Relaxed surfaces of GeAs4O12 (Pbcn)

Miller indices refer to the conventional cell with roughly a = 11.7 Å, b = 7.8 Å, c = 9.2 Å. A slab's termination, or an adsorbate's site, needn't be the most stable one. Unless it was free, the lattice is the bulk crystal's, which may come from another functional.

A (100) slab (16 As, 4 Ge and 48 O atoms), relaxed in r2SCAN:
68
Lattice="7.8103 0 0 0 9.1876 0 0 0 26.1271" pbc="T T F"
O 3.452 4.522 6.757
O 4.359 9.116 6.757
O 6.628 1.081 7.964
O 1.183 5.675 7.964
As 4.864 0.497 8.158
As 2.946 5.09 8.158
O 1.405 1.731 8.701
O 6.405 6.325 8.701
O 4.173 1.922 8.803
O 3.637 6.516 8.803
As 0.063 0.827 9.082
As 7.748 5.421 9.082
O 7.474 3.769 9.525
O 2.684 4.056 9.507
O 0.336 8.362 9.525
O 5.127 8.65 9.507
Ge 2.811 2.297 9.971
Ge 5 6.89 9.971
O 2.682 0.52 10.547
O 5.128 5.114 10.547
O 7.229 1.041 10.714
O 0.581 5.635 10.714
O 1.481 2.736 11.312
As 0.344 3.968 11.301
O 6.33 7.33 11.312
As 7.466 8.562 11.301
O 4.102 2.63 11.375
O 3.708 7.224 11.375
As 5.035 3.957 11.727
As 2.775 8.551 11.727
O 6.649 3.376 11.981
O 1.161 7.97 11.981
O 7.04 0.115 12.92
O 0.771 4.709 12.92
O 3.135 0.115 13.207
O 4.676 4.709 13.207
O 2.744 3.376 14.146
O 5.066 7.97 14.146
As 1.13 3.957 14.4
As 6.68 8.551 14.4
O 0.197 2.63 14.753
O 5.386 2.736 14.815
As 4.249 3.968 14.826
O 7.613 7.224 14.753
O 2.424 7.33 14.815
As 3.561 8.562 14.826
O 3.324 1.041 15.414
O 4.486 5.635 15.414
O 6.587 0.52 15.58
O 1.223 5.114 15.58
Ge 6.716 2.297 16.156
Ge 1.095 6.89 16.156
O 3.569 3.769 16.602
O 6.589 4.056 16.62
O 4.242 8.362 16.602
O 1.221 8.65 16.62
As 3.968 0.827 17.045
As 3.842 5.421 17.045
O 0.268 1.922 17.324
O 7.542 6.516 17.324
O 5.311 1.731 17.426
O 2.5 6.325 17.426
As 0.959 0.497 17.969
As 6.852 5.09 17.969
O 2.723 1.081 18.163
O 5.088 5.675 18.163
O 7.357 4.522 19.37
O 0.454 9.116 19.37

A (001) slab (32 As, 8 Ge and 96 O atoms), relaxed in r2SCAN with the first 72 atoms held:
136
Lattice="7.8103 0 0 0 11.9207 0 0 0 32.1035" pbc="T T F"
O 6.355 1.304 11.372
O 2.45 4.656 11.372
O 3.731 1.296 11.544
O 7.636 4.665 11.544
Ge 5.088 0 11.863
Ge 1.183 5.96 11.863
O 7.636 7.256 12.181
O 3.731 10.625 12.181
O 2.45 7.264 12.353
O 6.355 10.617 12.353
O 5.127 7.893 12.896
O 1.222 9.988 12.896
O 0.413 0.524 13.189
O 4.319 5.436 13.189
As 3.655 7.151 13.532
As 6.72 7.655 13.517
As 2.815 10.226 13.517
As 7.561 10.73 13.532
O 5.112 0.49 13.658
O 1.207 5.47 13.658
O 0.675 2.827 14.017
O 4.58 3.133 14.017
O 3.23 8.787 14.302
O 7.135 9.094 14.302
O 6.603 6.451 14.661
O 2.698 11.43 14.661
As 0.25 1.19 14.787
As 4.995 1.694 14.802
As 1.09 4.266 14.802
As 4.155 4.77 14.787
O 3.492 6.484 15.129
O 7.397 11.397 15.129
O 6.589 1.933 15.422
O 2.683 4.028 15.422
O 1.455 1.304 15.966
O 5.36 4.656 15.966
O 4.079 1.296 16.138
O 0.174 4.665 16.138
Ge 2.723 0 16.456
Ge 6.628 5.96 16.456
O 0.174 7.256 16.775
O 4.079 10.625 16.775
O 5.36 7.264 16.947
O 1.455 10.617 16.947
O 2.683 7.893 17.49
O 6.589 9.988 17.49
O 7.397 0.524 17.783
O 3.492 5.436 17.783
As 4.155 7.151 18.125
As 1.09 7.655 18.111
As 4.995 10.226 18.111
As 0.25 10.73 18.125
O 2.698 0.49 18.252
O 6.603 5.47 18.252
O 7.135 2.827 18.61
O 3.23 3.133 18.61
O 4.58 8.787 18.896
O 0.675 9.094 18.896
O 1.207 6.451 19.255
O 5.112 11.43 19.255
As 7.561 1.19 19.381
As 2.815 1.694 19.396
As 6.72 4.266 19.396
As 3.655 4.77 19.381
O 4.319 6.484 19.723
O 0.413 11.397 19.723
O 1.222 1.933 20.016
O 5.127 4.028 20.016
O 6.355 1.304 20.56
O 2.45 4.656 20.56
O 3.731 1.296 20.731
O 7.636 4.665 20.731
O 2.849 0.916 6.119
O 6.754 5.044 6.119
Ge 6.632 6.085 7.352
Ge 2.727 11.796 7.352
O 5.24 7.245 7.64
O 0.151 7.342 7.626
O 4.056 10.539 7.626
O 1.335 10.636 7.64
O 2.682 7.864 8.27
O 6.587 10.017 8.27
O 7.454 0.592 8.543
O 3.549 5.368 8.543
As 4.13 7.103 8.908
As 1.1 7.705 8.946
As 5.006 10.176 8.946
As 0.224 10.778 8.908
O 2.677 0.418 9.131
O 6.582 5.543 9.131
O 7.12 2.868 9.419
O 3.214 3.092 9.419
O 4.634 8.721 9.714
O 0.729 9.16 9.714
O 1.226 6.477 10.067
O 5.131 11.404 10.067
As 7.539 1.226 10.166
As 2.789 1.669 10.224
As 6.694 4.292 10.224
As 3.634 4.734 10.166
O 4.26 6.462 10.513
O 0.355 11.419 10.513
O 1.2 1.94 10.833
O 5.105 4.02 10.833
Ge 5.09 0.025 21.061
Ge 1.185 5.936 21.061
O 7.544 7.151 21.393
O 3.638 10.73 21.393
O 2.395 7.264 21.728
O 6.3 10.617 21.728
O 5.058 7.521 22.456
O 1.153 10.36 22.456
O 5.122 0.787 22.71
O 1.217 5.173 22.71
As 6.729 7.419 22.824
As 2.824 10.462 22.824
As 3.399 7.207 23.092
As 7.305 10.674 23.092
O 7.702 0.521 23.357
O 3.797 5.439 23.357
O 7.229 8.858 23.533
O 3.324 9.023 23.533
As 4.054 1.244 23.924
O 3.083 2.518 23.938
O 6.988 3.442 23.938
As 0.149 4.716 23.924
O 6.961 6.243 24.058
O 3.056 11.638 24.058
O 2.698 7.059 24.719
O 6.603 10.822 24.719
As 6.937 0.657 24.967
As 3.032 5.303 24.967
O 5.253 1.206 25.192
O 1.348 4.754 25.192
O 0.027 1.136 26.189
O 3.932 4.824 26.189
